Relaxed structures from a DFT study of interstitial F in amorphous In2O3

They can include metastable forms and reference structures, such as a clean host or a free molecule. Learned potentials proposed many of the starting structures, and made any amorphous part.

A periodic cell (FIn72O108, charge -1), relaxed in r2SCAN:
181
Lattice="13.4489 0 0 0 13.4489 0 0 0 13.4489" pbc="T T T"
O 9.385 6.708 0.048
In 5.136 0.633 0.114
O 8.984 3.873 0.222
In 5.054 10.288 0.332
In 2.226 12.568 0.336
O 4.068 6.46 0.388
In 2.421 7.699 0.362
In 13.266 10.485 0.422
O 9.76 0.625 0.495
O 6.878 1.564 0.665
In 10.699 8.335 0.848
O 12.268 1.714 0.958
O 3.357 0.692 1.147
O 7.01 7.496 1.113
In 8.562 11.948 1.112
In 10.306 2.619 1.221
In 7.922 5.479 1.209
In 11.667 13.155 1.206
O 1.391 9.263 1.324
O 6.983 10.51 1.26
O 3.585 11.385 1.287
O 1.035 6.436 1.435
In 2.105 2.283 1.541
O 0.406 12.37 1.481
In 12.681 5.092 1.623
O 3.502 3.881 1.691
O 4.258 8.843 1.69
O 10.42 11.619 1.937
O 11.594 6.804 2.04
O 12.243 9.479 1.977
O 0.673 3.682 2.212
In 5.066 7 2.154
O 6.144 5.077 2.487
In 7.516 9.02 2.61
In 7.4 1.389 2.727
O 9.567 8.703 2.708
In 2.829 10.028 2.748
O 11.351 3.761 2.781
In 13.436 7.918 2.816
O 7.762 12.852 2.782
O 8.933 2.666 2.867
In 1.982 5.186 2.974
O 8.835 5.649 3.184
O 1.326 1.302 3.292
In 12.793 2.308 3.256
O 11.957 0.338 3.424
In 4.755 3.728 3.384
In 11.012 10.257 3.458
O 5.583 1.886 3.592
O 3.532 6.434 3.554
In 0.539 12.794 3.588
O 0.157 5.947 3.799
In 10.38 6.982 3.848
O 6.376 7.641 3.839
O 1.384 8.784 4.126
O 2.107 11.548 4.081
O 2.877 3.658 4.412
In 9.818 3.827 4.353
In 7.019 5.737 4.359
O 11.836 8.45 4.485
O 7.337 10.06 4.475
O 12.699 11.293 4.484
O 3.917 9.636 4.553
In 7.638 12.181 4.781
O 9.8 11.277 4.861
O 5.527 12.517 4.866
O 13.317 3.099 5.209
In 2.913 7.708 5.175
In 11.375 12.795 5.243
In 1.78 1.959 5.303
O 5.495 4.488 5.265
O 10.925 5.417 5.323
O 7.728 0.814 5.357
In 5.707 9.084 5.429
In 5.565 1.023 5.5
In 3.686 11.818 5.478
In 0.788 10.177 5.596
O 0.281 0.249 5.664
O 10.45 2.26 5.652
O 8.19 4.641 5.727
In 13.167 5.271 5.682
O 9.464 7.738 5.708
O 3.391 0.568 6.059
O 1.944 5.978 6.137
In 8.783 9.705 6.094
O 4.731 7.378 6.225
In 3.522 4.644 6.256
In 11.489 8.323 6.582
O 4.761 10.646 6.933
O 2.016 11.379 6.87
O 7.831 11.438 6.89
In 9.06 1.261 6.968
In 12.047 2.577 6.956
In 9.361 5.906 7.004
O 2.076 8.663 6.971
O 12.789 9.871 7.044
O 2.432 2.961 7.085
O 12.872 6.854 7.051
O 10.546 13.057 7.061
In 6.624 4.032 7.161
O 7.1 8.724 7.157
O 5.537 2.146 7.268
In 0.971 13.121 7.528
O 13.033 4.315 7.686
O 4.839 5.03 7.843
O 10.159 10.009 7.805
In 1.366 6.987 8.001
In 5.711 7.151 8.018
In 3.668 1.462 8.125
O 7.46 5.89 8.147
O 0.01 1.559 8.216
O 8.076 2.863 8.156
O 10.426 7.321 8.249
In 3.184 9.974 8.168
In 6.44 10.513 8.219
O 10.344 4.566 8.3
O 10.713 1.809 8.46
In 9.282 11.968 8.47
O 8.106 0.216 8.58
In 1.097 3.372 8.818
In 11.885 5.772 8.922
In 12.188 10.455 8.904
O 5.056 8.968 9.012
O 2.401 13.433 9.017
O 2.247 5.343 9.077
O 13.134 12.31 9.059
In 6.765 1.634 9.356
In 9.267 8.63 9.404
F 2.676 8.142 9.649
In 11.953 0.641 9.665
O 2.95 2.768 9.687
In 9.649 3.109 9.655
O 0.093 6.782 9.679
O 8.177 10.442 9.709
O 4.917 0.912 9.765
In 4.187 4.583 9.814
O 5.816 11.673 9.789
O 2.798 10.966 10.002
O 6.138 3.715 10.161
O 5.322 6.466 10.19
O 0.137 9.59 10.17
In 7.269 5.543 10.298
O 10.467 12.552 10.302
O 10.931 9.482 10.367
In 4.151 12.583 10.482
O 0.196 3.877 10.731
O 8.044 7.492 10.725
In 1.128 12.602 10.689
O 8.836 4.415 11.034
In 1.342 5.619 11.04
O 11.272 6.334 10.952
In 4.89 8.322 10.963
O 8.003 1.65 11.132
In 12.529 8.008 11.127
O 13.386 0.779 11.172
O 10.918 2.065 11.229
In 1.871 9.493 11.238
In 7.045 11.283 11.37
In 2.865 2.209 11.65
O 3.132 4.629 11.696
In 9.595 0.484 11.839
O 2.802 0.034 11.855
In 10.528 10.801 11.944
O 1.204 7.486 12.052
O 6.291 9.422 12.133
In 12.87 2.532 12.319
In 10.28 5.189 12.347
O 3.583 9.066 12.367
O 1.244 11.23 12.381
O 8.651 12.072 12.408
In 7.27 3.027 12.493
O 5.402 12.243 12.521
O 4.754 2.479 12.58
In 7.911 8.134 12.734
O 12.08 9.022 12.841
O 11.904 11.918 12.946
O 6.535 4.908 12.982
O 1.407 2.453 13.057
O 9.343 9.561 13.181
O 11.868 4.23 13.317
In 4.47 4.522 13.322

A periodic cell (FIn72O108, charge -1), relaxed in HSE06:
181
Lattice="13.4489 0 0 0 13.4489 0 0 0 13.4489" pbc="T T T"
O 9.391 6.688 0.046
In 5.114 0.642 0.089
O 8.992 3.869 0.243
In 2.373 7.661 0.336
In 5.09 10.302 0.346
In 2.225 12.551 0.327
O 4.018 6.447 0.447
In 13.285 10.453 0.425
O 9.757 0.608 0.476
O 6.835 1.573 0.69
In 10.721 8.312 0.841
O 12.24 1.7 0.948
O 3.337 0.684 1.118
O 7.023 7.495 1.101
In 8.579 11.986 1.128
In 10.293 2.594 1.239
In 7.918 5.49 1.214
In 11.685 13.14 1.194
O 1.434 9.246 1.323
O 7.035 10.523 1.253
O 3.583 11.37 1.26
In 2.101 2.281 1.534
O 1.001 6.432 1.451
O 0.41 12.355 1.483
In 12.668 5.08 1.618
O 3.502 3.862 1.702
O 4.376 8.898 1.745
O 12.261 9.463 1.985
O 10.426 11.643 1.961
O 11.591 6.789 2.057
O 0.669 3.685 2.208
In 5.058 7.012 2.166
O 6.13 5.095 2.502
In 7.514 9.023 2.603
In 7.382 1.398 2.73
O 9.567 8.697 2.688
In 2.86 10.023 2.741
O 11.351 3.739 2.777
In 13.431 7.899 2.844
O 7.771 12.873 2.797
O 8.941 2.636 2.888
In 1.973 5.186 2.979
O 8.826 5.644 3.184
O 1.322 1.309 3.28
In 12.803 2.309 3.262
O 11.973 0.342 3.445
In 4.75 3.741 3.396
In 11.015 10.24 3.442
O 3.5 6.459 3.545
O 5.605 1.921 3.629
In 0.548 12.797 3.597
O 0.169 5.94 3.824
In 10.363 6.987 3.842
O 6.392 7.644 3.837
O 1.372 8.787 4.14
O 2.118 11.549 4.062
O 2.878 3.663 4.419
In 9.815 3.835 4.351
In 7.01 5.741 4.356
O 11.822 8.445 4.479
O 7.33 10.062 4.473
O 12.697 11.306 4.497
O 3.904 9.638 4.568
O 9.794 11.243 4.846
In 7.609 12.176 4.782
O 5.513 12.525 4.862
O 13.315 3.094 5.209
In 2.904 7.711 5.183
In 11.322 12.762 5.203
In 1.794 1.953 5.299
O 5.482 4.518 5.266
O 10.91 5.431 5.309
O 7.722 0.785 5.393
In 5.701 9.088 5.415
In 5.57 1.021 5.511
In 3.677 11.824 5.477
In 0.783 10.18 5.594
O 0.369 0.268 5.663
O 10.432 2.307 5.679
O 8.177 4.669 5.729
In 13.15 5.258 5.686
O 9.472 7.76 5.713
O 3.417 0.574 6.066
O 1.954 5.979 6.149
In 8.773 9.714 6.107
O 4.724 7.406 6.223
In 3.516 4.64 6.263
In 11.492 8.315 6.568
In 12.062 2.553 6.945
O 4.75 10.667 6.942
O 2.004 11.375 6.858
O 7.822 11.441 6.897
In 9.058 1.274 6.973
In 9.35 5.93 6.996
O 12.862 6.84 7.047
O 2.073 8.655 6.986
O 12.788 9.847 7.042
O 10.526 13.074 7.019
O 2.43 2.957 7.082
O 7.08 8.744 7.139
O 5.534 2.178 7.245
In 6.615 4.046 7.161
In 0.974 13.118 7.535
O 13.017 4.299 7.687
O 4.832 5.049 7.838
O 10.159 10.042 7.82
In 1.363 6.977 7.996
In 5.701 7.161 8.006
In 3.675 1.471 8.115
O 7.45 5.91 8.13
O 0.005 1.551 8.22
O 8.076 2.877 8.163
O 10.419 7.351 8.24
In 3.183 9.971 8.155
In 6.43 10.514 8.218
O 10.321 4.618 8.313
O 10.727 1.824 8.457
In 9.277 11.98 8.462
O 8.135 0.242 8.605
In 1.1 3.366 8.808
In 11.878 5.798 8.902
In 12.218 10.435 8.905
O 5.054 8.959 9.005
O 2.395 13.443 9.013
O 2.246 5.333 9.069
O 13.132 12.304 9.062
In 6.778 1.66 9.372
In 9.291 8.658 9.423
In 9.668 3.138 9.631
F 2.678 8.139 9.648
In 11.942 0.644 9.667
O 4.946 0.873 9.691
O 2.961 2.768 9.688
O 0.092 6.766 9.664
O 8.176 10.451 9.71
In 4.195 4.594 9.811
O 5.794 11.623 9.816
O 2.796 10.966 9.981
O 6.138 3.739 10.123
O 5.347 6.478 10.194
O 0.147 9.56 10.175
In 7.287 5.548 10.261
O 10.454 12.577 10.311
O 10.953 9.504 10.379
In 4.143 12.589 10.452
O 0.238 3.846 10.733
O 8.078 7.488 10.726
In 1.126 12.619 10.688
O 11.29 6.322 10.948
O 8.833 4.409 11.033
In 1.348 5.603 11.015
In 4.902 8.334 10.955
In 12.547 7.989 11.133
O 13.353 0.764 11.181
O 7.939 1.63 11.188
O 10.892 2.07 11.213
In 1.888 9.499 11.226
In 7.041 11.28 11.378
In 2.84 2.219 11.646
O 3.148 4.652 11.688
O 2.804 0.032 11.833
In 9.567 0.493 11.824
In 10.513 10.824 11.935
O 1.208 7.451 12.028
O 6.299 9.418 12.14
In 12.862 2.533 12.314
In 10.282 5.187 12.339
O 3.579 9.031 12.357
O 1.242 11.231 12.368
O 8.651 12.06 12.413
In 7.293 3.024 12.549
O 5.415 12.253 12.531
O 4.71 2.477 12.577
In 7.931 8.132 12.73
O 12.144 8.947 12.873
O 6.514 4.864 13.04
O 11.905 11.861 12.975
O 1.393 2.442 13.056
O 9.393 9.519 13.141
O 11.877 4.239 13.3
In 4.451 4.521 13.333
